Relaxed point defects in Pt4Zn5Mg3O16 (Cm)

Each is one defect in a periodic cell, named by the atoms that it adds and removes. Nearby atoms may have rearranged, and its site needn't be the most stable one. Unless it was free, the lattice is the bulk crystal's, which may come from another functional.

Pt in place of one O atom (Mg12O63Pt17Zn20, charge +1, atomic moments summing to 0.9 μB), loosely relaxed in r2SCAN:
112
Lattice="0 11.9642 0 -6.0952 5.9821 8.4818 6.1073 5.9821 8.5012" pbc="T T T"
Mg 0.005 7.41 0.006
O -0.018 1.632 1.975
O 0.009 10.306 2.033
O -0.008 4.327 2.089
O 0.002 7.595 2.095
Pt 1.53 8.942 2.137
Pt 1.518 2.965 2.193
Zn -0.002 5.929 3.403
Zn -0.043 12.006 3.382
O -1.861 3.017 4.027
O -1.626 8.956 4.111
O 1.645 8.954 4.134
O -1.682 11.974 4.245
O 1.668 5.931 4.349
Zn -3.082 7.475 4.32
Mg -3.003 10.471 4.264
O 1.643 12.056 4.299
O -1.635 5.967 4.402
Zn 3.035 10.433 4.352
Pt 1.08 14.352 4.644
Zn -0.007 8.976 5.217
Zn -0.996 15.209 5.678
Mg -1.51 11.952 6.23
O -2.864 4.504 6.335
O 3.046 4.621 6.315
O 3.051 7.332 6.315
O -3.027 10.598 6.308
Mg 1.578 11.929 6.313
O -3.038 13.355 6.302
Pt -1.515 6.019 6.422
Pt 1.563 5.992 6.381
O -3.037 7.32 6.375
O 0.018 7.372 6.436
O 0.029 10.578 6.421
O 3.106 10.581 6.397
Pt 4.624 11.913 6.441
Pt -4.517 11.952 6.368
O 3.134 13.267 6.427
O -0.028 13.468 6.406
O -0.004 4.671 6.516
Zn 3.067 8.926 7.399
Zn -3.066 8.983 7.369
Zn 3.051 14.962 7.363
Zn -3.117 14.884 7.485
O -4.718 5.959 8.351
O 1.445 6.008 8.419
O 4.767 5.971 8.361
Pt 0.005 10.465 8.419
O -4.638 11.97 8.41
O -1.348 11.981 8.356
O 1.362 11.98 8.366
Pt 0.013 13.497 8.43
O -1.4 6.01 8.462
Mg 0.014 7.449 8.476
O -4.698 8.964 8.462
O -1.382 8.995 8.548
O 1.386 8.988 8.531
O 4.753 8.956 8.531
Mg -6.029 10.489 8.481
O 4.733 11.93 8.464
O -1.375 14.967 8.549
Mg 0.025 16.538 8.539
O -4.731 14.941 8.58
O 1.396 14.967 8.551
O 4.723 14.957 8.563
Zn -3.028 11.927 9.448
Zn 3.065 11.975 9.404
Zn 3.084 17.925 9.41
Zn -3.05 17.952 9.436
O -0.002 10.314 10.497
O 3.026 10.297 10.544
O 0.019 13.621 10.505
O -3.029 7.613 10.638
O -0.01 7.592 10.558
O 3.035 7.616 10.585
Pt 1.511 8.939 10.573
Pt -1.528 8.955 10.591
Pt 4.554 8.977 10.557
O -3.033 13.605 10.639
O 3.056 13.617 10.603
Pt 4.584 14.929 10.612
Pt -1.52 14.969 10.611
Pt 1.553 14.981 10.603
O -3.052 16.288 10.633
O 0.011 16.316 10.579
O 3.076 16.296 10.634
O -3.05 10.297 10.683
Zn -0.01 11.975 11.891
Zn 0.056 17.921 11.864
O 1.57 8.903 12.575
O -1.624 8.972 12.601
O -1.616 14.937 12.606
O 1.657 14.988 12.596
Zn 2.905 10.517 12.711
O -1.65 11.968 12.744
Mg 3.017 19.387 12.717
Mg -2.962 10.504 12.751
O 1.639 11.98 12.766
Mg -3.01 13.426 12.755
O 1.68 17.91 12.843
Zn -2.792 19.343 12.779
O -1.561 17.84 12.894
Zn 0.032 14.953 13.703
Zn 0.01 20.905 13.734
Mg -1.477 11.963 14.734
Mg 1.54 11.955 14.76
O 0.041 10.526 14.929
O 0.034 13.368 14.898
O 0.074 16.561 14.925
O 0.037 19.282 14.934
Pt 0.04 13.474 16.89
Pt 0.014 22.408 16.926

Pt in place of one Mg atom (Mg11O64Pt17Zn20, charge +2), relaxed in r2SCAN:
112
Lattice="0 11.9642 0 -6.0952 5.9821 8.4818 6.1073 5.9821 8.5012" pbc="T T T"
O 0.003 1.641 2.028
O 0.003 10.324 2.028
O -0.008 4.351 2.084
O -0.008 7.613 2.086
Zn 0.004 5.982 3.401
Zn 0.03 11.966 3.375
O -1.658 2.976 4.113
O 1.629 3.028 4.118
O 1.629 8.936 4.12
O -1.658 8.987 4.113
Mg 3.077 4.503 4.287
O 1.664 5.982 4.347
Mg 3.077 7.461 4.287
Zn 3.001 10.481 4.336
O -1.66 11.964 4.316
O 1.629 11.964 4.318
Zn 3.002 13.447 4.335
O -1.637 5.981 4.383
Zn -0.019 8.865 5.148
Zn -0.018 15.065 5.147
O 3.038 4.621 6.336
O 3.038 7.342 6.336
O -3.035 10.61 6.311
Pt -1.514 11.965 6.315
Mg 1.573 11.964 6.3
O -3.034 13.319 6.31
O -3.02 4.624 6.378
O 0.008 4.618 6.431
Pt -1.531 5.981 6.401
Pt 1.554 5.982 6.373
O -3.019 7.339 6.379
O 0.008 7.344 6.43
O -0.025 10.569 6.438
O 3.075 10.606 6.417
Pt -4.568 11.964 6.362
Pt 4.562 11.963 6.428
O 3.076 13.321 6.418
O -0.024 13.359 6.439
Zn -3.02 8.93 7.444
Zn 3.075 8.944 7.397
Zn -3.02 14.998 7.443
Zn 3.075 14.983 7.398
O -4.735 5.982 8.361
O -1.409 5.982 8.439
O 1.428 5.981 8.414
O 4.765 5.982 8.372
O -4.678 11.964 8.404
O -1.366 11.964 8.391
O 1.366 11.964 8.4
Mg 0.007 7.415 8.486
O -4.703 8.975 8.547
Pt 0.023 10.441 8.455
Mg 6.101 10.514 8.503
O 4.7 11.964 8.464
Mg 6.101 13.414 8.503
Pt 0.023 13.488 8.456
O -4.703 14.953 8.548
Mg 0.007 16.512 8.486
O -1.366 8.977 8.565
O 1.388 8.974 8.565
O 4.729 8.962 8.567
O -1.366 14.951 8.565
O 1.387 14.955 8.566
O 4.728 14.967 8.568
Zn -3.051 17.946 9.428
Zn 3.061 17.945 9.395
Zn -3.114 11.964 9.505
Zn 3.066 11.965 9.463
O 0.021 10.291 10.511
O 0.021 13.638 10.511
O -3.057 7.638 10.612
O -0.004 7.595 10.579
O 3.072 7.602 10.643
Pt -1.527 8.942 10.617
Pt 1.539 8.926 10.617
Pt -4.566 8.994 10.603
Pt 4.575 8.982 10.613
O -3.041 10.312 10.641
O 3.047 10.287 10.616
O -3.042 13.617 10.643
O 3.046 13.643 10.617
Pt -4.568 14.935 10.605
Pt 4.577 14.947 10.614
Pt -1.525 14.986 10.617
Pt 1.537 15.003 10.617
O -3.056 16.289 10.612
O -0.004 16.335 10.577
O 3.072 16.325 10.642
Zn -0.008 11.967 11.949
Zn -0.008 17.946 11.901
O 1.625 8.929 12.616
O -1.646 8.956 12.609
O -1.647 14.972 12.609
O 1.625 15.001 12.615
O -1.673 11.964 12.74
Mg 3.044 16.444 12.737
Mg 3.044 19.449 12.737
Zn 3.005 10.485 12.808
O 1.657 11.964 12.76
Zn 3.005 13.443 12.809
O 1.674 17.947 12.84
O -1.641 17.945 12.893
Zn -0.018 14.96 13.7
Zn -0.018 20.933 13.699
Mg -1.501 11.964 14.738
Mg 1.531 11.964 14.762
O 0.017 10.537 14.923
O 0.017 13.391 14.923
O 0.024 16.6 14.92
O 0.024 19.291 14.919
Pt 0.02 13.476 16.913
Pt 0.021 22.416 16.913

Pt in place of one Zn atom (Mg12O64Pt17Zn19, charge +2), loosely relaxed in r2SCAN:
112
Lattice="0 11.9642 0 -6.0952 5.9821 8.4818 6.1073 5.9821 8.5012" pbc="T T T"
O 0.013 1.656 2.035
O 0.005 10.312 2.03
O 0.002 4.364 2.081
O -0.015 7.601 2.076
Pt 1.52 8.939 2.117
Zn -0.011 6.026 3.423
Zn -0.035 11.979 3.374
O -1.633 3 4.116
O 1.663 2.985 4.135
O 1.605 8.92 4.12
O -1.653 8.958 4.105
Zn -3.096 4.496 4.33
O 1.66 5.968 4.343
Zn -3.102 7.473 4.327
Mg -3.019 10.488 4.272
O -1.653 11.961 4.269
O 1.671 11.985 4.288
Mg -3.014 13.439 4.278
Pt 3.035 13.457 4.273
O -1.645 5.981 4.399
Zn 2.982 10.367 4.382
Zn -0.039 8.931 5.219
Zn -0.061 14.966 5.274
O 3.048 4.619 6.307
O 3.042 7.347 6.322
O -3.064 10.602 6.327
Mg 1.491 11.923 6.311
Mg -1.512 11.957 6.26
O -3.061 13.321 6.329
O 3.072 13.332 6.284
O -3.022 4.63 6.404
O 0.017 4.62 6.431
Pt -1.527 5.981 6.413
Pt 1.556 5.982 6.374
O -3.017 7.333 6.406
O 0.014 7.335 6.433
O 0.002 10.527 6.433
O 3.07 10.614 6.4
Pt -4.547 11.963 6.373
Pt 4.579 11.951 6.416
O 0.024 13.371 6.439
Zn 3.058 8.941 7.403
Zn -3.041 8.992 7.374
Zn -3.042 14.935 7.388
Zn 3.05 15.028 7.417
O -4.746 5.98 8.379
O 1.443 5.978 8.417
O 4.755 5.986 8.374
Pt 0.018 10.451 8.43
O -4.67 11.961 8.416
O -1.34 11.963 8.372
O 1.374 11.968 8.38
O 4.686 11.968 8.43
Pt 0.011 13.479 8.438
O -1.394 5.989 8.455
Mg 0.027 7.426 8.478
Mg -6.085 13.413 8.476
Mg 0.019 16.499 8.482
O -4.711 8.974 8.569
O -1.372 8.985 8.573
O 1.397 8.976 8.564
O 4.723 8.97 8.567
O -1.374 14.948 8.561
O 1.401 14.946 8.553
O -4.713 14.961 8.552
O 4.713 14.956 8.552
Zn -3.034 11.981 9.417
Zn -3.049 17.84 9.375
Zn 3.068 17.95 9.437
Zn 3.052 11.958 9.469
O 0.007 10.305 10.515
O 0.01 13.63 10.516
O 0.002 7.606 10.575
Pt 1.539 8.947 10.613
Pt -4.579 9.019 10.59
Pt -1.506 8.972 10.595
Pt 4.583 8.99 10.618
O -3.034 10.322 10.639
O 3.053 10.297 10.622
O -3.039 13.609 10.639
O 3.043 13.632 10.609
Pt 4.571 14.939 10.612
Pt -1.525 14.973 10.609
Pt 1.535 14.989 10.611
O -3.064 16.282 10.635
O -0.004 16.333 10.575
O 3.065 16.307 10.644
O -3.051 7.622 10.69
O 3.068 7.631 10.652
Zn 0.046 17.944 11.849
Zn 0.009 12.006 11.932
O -1.647 8.947 12.626
O 1.638 8.927 12.612
O -1.63 14.973 12.614
O 1.631 15.007 12.608
O -1.654 11.964 12.744
Mg -3.008 10.537 12.753
O 1.663 11.966 12.772
Mg -3.016 13.433 12.757
O 1.663 17.948 12.849
O -1.672 17.97 12.856
Zn 0.011 14.953 13.713
Zn 0.066 20.926 13.762
Mg -1.497 11.975 14.743
Mg 1.536 11.966 14.772
O 0.012 10.547 14.93
O 0.02 13.389 14.938
O 0 16.594 14.928
O 0.01 19.298 14.921
Pt 0.008 13.479 16.929
Pt 0.007 22.412 16.924
Mg 0.014 16.503 16.978

Pt in place of one Zn atom (Mg12O64Pt17Zn19, charge +1, atomic moments summing to 0.9 μB), loosely relaxed in r2SCAN:
112
Lattice="0 11.9642 0 -6.0952 5.9821 8.4818 6.1073 5.9821 8.5012" pbc="T T T"
O -0.039 1.627 2.02
O 0.001 10.307 2.023
Pt 1.482 3.001 2.121
O -0.019 4.384 2.071
O -0.022 7.595 2.074
Pt 1.519 8.929 2.123
Zn -0.013 5.99 3.408
Zn -0.054 11.977 3.36
O -1.641 3.009 4.118
O 1.632 2.956 4.141
O 1.608 8.897 4.122
O -1.652 8.965 4.11
Zn -3.101 4.515 4.332
O 1.659 5.951 4.339
Zn -3.101 7.479 4.338
Mg -3.02 10.493 4.284
O 1.634 11.949 4.3
O -1.662 11.966 4.279
Mg -3.02 13.444 4.28
Pt 3.004 13.417 4.254
O -1.635 5.992 4.415
Zn 2.975 10.356 4.382
Zn -0.036 8.933 5.222
Zn -0.074 14.978 5.272
O 3.045 4.609 6.296
O 3.051 7.338 6.307
O -3.063 10.599 6.342
Mg 1.489 11.927 6.308
Mg -1.508 11.957 6.268
O -3.06 13.326 6.335
O 3.076 13.338 6.286
O -3.019 4.634 6.411
O 0.012 4.627 6.442
Pt -1.532 5.99 6.429
Pt 1.564 5.978 6.368
O -3.015 7.346 6.423
O 0.021 7.335 6.446
O -0.003 10.529 6.417
O 3.074 10.609 6.397
Pt -4.542 11.963 6.378
Pt 4.568 11.956 6.402
O 0.021 13.383 6.437
Zn 3.063 8.93 7.391
Zn -3.01 8.997 7.414
Zn -3.041 14.941 7.395
Zn 3.054 15.019 7.409
O -4.76 5.968 8.363
O 1.443 5.989 8.413
O 4.744 5.974 8.357
Pt 0.056 10.48 8.423
O -4.665 11.959 8.42
O -1.324 11.975 8.38
O 1.403 12.007 8.358
O 4.692 11.969 8.42
Pt 0.022 13.495 8.429
O -1.405 6.004 8.473
Mg 0.029 7.451 8.5
Mg -6.092 10.518 8.48
Mg -6.081 13.409 8.475
Mg 0.01 16.517 8.494
O -4.723 8.961 8.573
O -1.333 9.023 8.581
O 1.43 8.998 8.562
O 4.719 8.964 8.568
O 4.71 14.947 8.557
O -4.715 14.957 8.555
O -1.374 14.957 8.569
O 1.404 14.969 8.559
Zn -3.027 11.93 9.435
Zn -3.069 17.884 9.417
Zn 3.066 17.96 9.439
Zn 3.06 11.971 9.471
O 0.214 10.46 10.47
O 0.018 13.643 10.511
O 0.065 7.632 10.573
Pt -1.502 8.964 10.613
Pt 1.582 8.978 10.612
Pt 4.57 8.999 10.623
O -3.077 10.288 10.633
O 3.086 10.338 10.632
O -3.035 13.603 10.632
O 3.04 13.635 10.619
Pt 4.567 14.934 10.618
Pt -1.525 14.981 10.619
Pt 1.54 15.002 10.618
O -3.071 16.271 10.638
O -0.002 16.342 10.582
O 3.08 7.61 10.66
O 3.071 16.317 10.651
O -3.249 19.443 10.707
Zn 0.053 17.998 11.829
Zn 0.03 11.959 11.878
O -1.678 8.905 12.639
O 1.643 8.946 12.614
O -1.634 14.96 12.619
O 1.633 15.016 12.614
Mg -3.007 10.506 12.731
O -1.639 11.94 12.72
Mg -3.008 13.408 12.744
O 1.662 11.986 12.797
O -1.675 17.958 12.843
O 1.661 17.952 12.855
Zn 0.011 14.954 13.712
Zn 0.042 20.915 13.73
Mg -1.492 11.958 14.717
Mg 1.536 11.97 14.778
O 0.012 10.534 14.919
O 0.014 13.386 14.925
O 0 16.595 14.93
O 0.012 19.295 14.921
Pt 0.001 13.468 16.911
Pt 0.002 22.404 16.909
